Relaxed point defects in TiWO5 (Cc)

Each is one defect in a periodic cell, named by the atoms that it adds and removes. Nearby atoms may have rearranged, and its site needn't be the most stable one. Unless it was free, the lattice is the bulk crystal's, which may come from another functional.

One interstitial He atom (HeO50Ti10W10), relaxed in r2SCAN with the lattice free:
71
Lattice="7.5547 -4.0326 -6.6064 3.5914 7.9998 -6.5589 11.4745 24.03 -6.5545" pbc="T T T"
Ti 20.711 23.879 -16.304
O 18.611 19.965 -15.474
W 16.038 14.965 -14.785
O 15.96 19.62 -14.846
W 16.016 23.007 -14.805
O 17.317 24.011 -14.13
O 15.512 13.897 -13.475
O 15.355 21.982 -13.519
O 15.377 30.006 -13.445
He 13.104 14.005 -13.227
Ti 15.076 11.949 -12.998
Ti 14.979 20.066 -12.987
Ti 14.982 28.069 -12.965
O 14.809 18.05 -12.761
O 14.786 26.043 -12.782
O 12.934 7.908 -12.194
O 16.824 19.987 -12.181
O 12.807 16.079 -12.116
O 12.937 23.901 -12.131
O 14.247 12.275 -11.561
W 10.246 4.933 -11.482
O 10.305 8.318 -11.507
W 14.185 16.993 -11.478
O 14.187 20.37 -11.525
W 14.206 24.964 -11.496
O 14.139 28.35 -11.53
O 11.583 11.99 -10.938
O 15.456 15.898 -10.886
O 15.542 23.982 -10.866
O 11.558 19.927 -10.766
O 9.61 5.979 -10.198
O 13.557 9.964 -10.244
O 9.629 13.997 -10.188
O 13.637 18.033 -10.151
O 13.551 25.989 -10.204
Ti 9.266 7.917 -9.676
Ti 13.189 11.902 -9.738
Ti 9.265 15.924 -9.689
Ti 13.24 19.959 -9.657
O 9.023 1.866 -9.566
O 9.099 9.943 -9.474
O 13.053 13.928 -9.508
O 9.064 17.942 -9.48
O 13.033 21.973 -9.459
O 7.216 4.015 -8.88
O 7.143 12.014 -8.944
O 11.141 16.016 -8.944
O 11.084 7.931 -8.829
O 8.479 -0.437 -8.267
W 8.489 2.941 -8.259
O 8.418 7.663 -8.237
W 8.443 11.036 -8.238
O 8.532 15.608 -8.2
O 12.461 19.656 -8.19
W 12.387 23.042 -8.195
O 9.869 3.874 -7.652
O 5.771 8.098 -7.594
O 9.738 12.057 -7.579
O 9.791 20.059 -7.612
O 7.855 1.923 -6.953
O 7.777 10.028 -6.938
Ti 7.489 0.004 -6.416
Ti 7.394 8.117 -6.424
O 7.304 -2.009 -6.191
O 7.149 6.088 -6.237
O 7.338 13.976 -6.165
O 5.325 3.946 -5.556
W 6.632 4.98 -4.954
O 6.579 8.39 -4.97
W 6.673 12.935 -4.891
O 3.974 7.928 -4.215
